Relaxed crystal structures

Sr2La4Ni3O11 (Immm), relaxed in r2SCAN+U:
{"group": "Immm", "cell": {"a": 3.826, "b": 11.117, "c": 12.895}, "sites": [["Sr", "4i", 0, 0, 0.3482], ["La", "8l", 0, 0.3303, 0.3637], ["Ni", "2a", 0, 0, 0], ["Ni", "4g", 0, 0.3468, 0], ["O", "4g", 0, 0.1762, 0], ["O", "2b", 0.5, 0, 0], ["O", "4h", 0.5, 0.356, 0], ["O", "4i", 0, 0, 0.1644], ["O", "8l", 0, 0.3333, 0.1751]]}

Sr2La2Ni2O7 (C2/m), relaxed in r2SCAN+U:
{"group": "C2/m", "cell": {"a": 13.648, "b": 3.786, "c": 7.277, "beta": 105.01}, "sites": [["La", "4i", 0.6377, 0, 0.0619], ["Sr", "4i", 0.6519, 0, 0.5749], ["Ni", "4i", 0.0063, 0, 0.266], ["O", "2a", 0, 0, 0], ["O", "4i", 0.4942, 0, 0.282], ["O", "4i", 0.1619, 0, 0.3312], ["O", "4i", 0.8204, 0, 0.1532]]}

BaLa2NiO5 (Immm), relaxed in r2SCAN+U:
{"group": "Immm", "cell": {"a": 3.888, "b": 6.037, "c": 11.851}, "sites": [["Ba", "2c", 0.5, 0.5, 0], ["La", "4j", 0.5, 0, 0.2022], ["Ni", "2a", 0, 0, 0], ["O", "8l", 0, 0.2423, 0.1416], ["O", "2b", 0.5, 0, 0]]}

Ca2La2Ni2O7 (C2/m), relaxed in r2SCAN+U:
{"group": "C2/m", "cell": {"a": 13.17, "b": 3.777, "c": 7.02, "beta": 105.18}, "sites": [["La", "4i", 0.6379, 0, 0.0724], ["Ca", "4i", 0.6524, 0, 0.5717], ["Ni", "4i", -0.0005, 0, 0.2753], ["O", "2a", 0, 0, 0], ["O", "4i", 0.4956, 0, 0.2919], ["O", "4i", 0.1654, 0, 0.3455], ["O", "4i", 0.8241, 0, 0.1683]]}

Ba2NiO3 (Cmcm), relaxed in r2SCAN+U:
{"group": "Cmcm", "cell": {"a": 12.892, "b": 5.716, "c": 5.773}, "sites": [["Ba", "8g", 0.353, 0.2704, 0.25], ["Ni", "4c", 0, 0.229, 0.25], ["O", "4a", 0, 0, 0], ["O", "8g", 0.1487, 0.3045, 0.25]]}

Ba4La2Ni3O10 (Fmmm), relaxed in r2SCAN+U:
{"group": "Fmmm", "cell": {"a": 5.67, "b": 16.719, "c": 12.882}, "sites": [["La", "8i", 0, 0, 0.3672], ["Ba", "16m", 0, 0.1609, 0.1478], ["Ni", "4a", 0, 0, 0], ["Ni", "8h", 0.5, 0.16, 0], ["O", "16o", 0.2559, 0.08, 0], ["O", "8i", 0, 0, 0.1851], ["O", "16m", 0.5, 0.1726, 0.1498]]}

Ba2NiO3 (Cmcm), relaxed in PBE+U:
{"group": "Cmcm", "cell": {"a": 12.905, "b": 5.81, "c": 5.866}, "sites": [["Ba", "8g", 0.3525, 0.2689, 0.25], ["Ni", "4c", 0, 0.2271, 0.25], ["O", "4a", 0, 0, 0], ["O", "8g", 0.1504, 0.3118, 0.25]]}

La2NiO4 (I4/mmm), relaxed in PBE+U:
{"group": "I4/mmm", "cell": {"a": 3.931, "c": 12.543}, "sites": [["La", "4e", 0, 0, 0.3634], ["Ni", "2a", 0, 0, 0], ["O", "4c", 0, 0.5, 0], ["O", "4e", 0, 0, 0.1795]]}
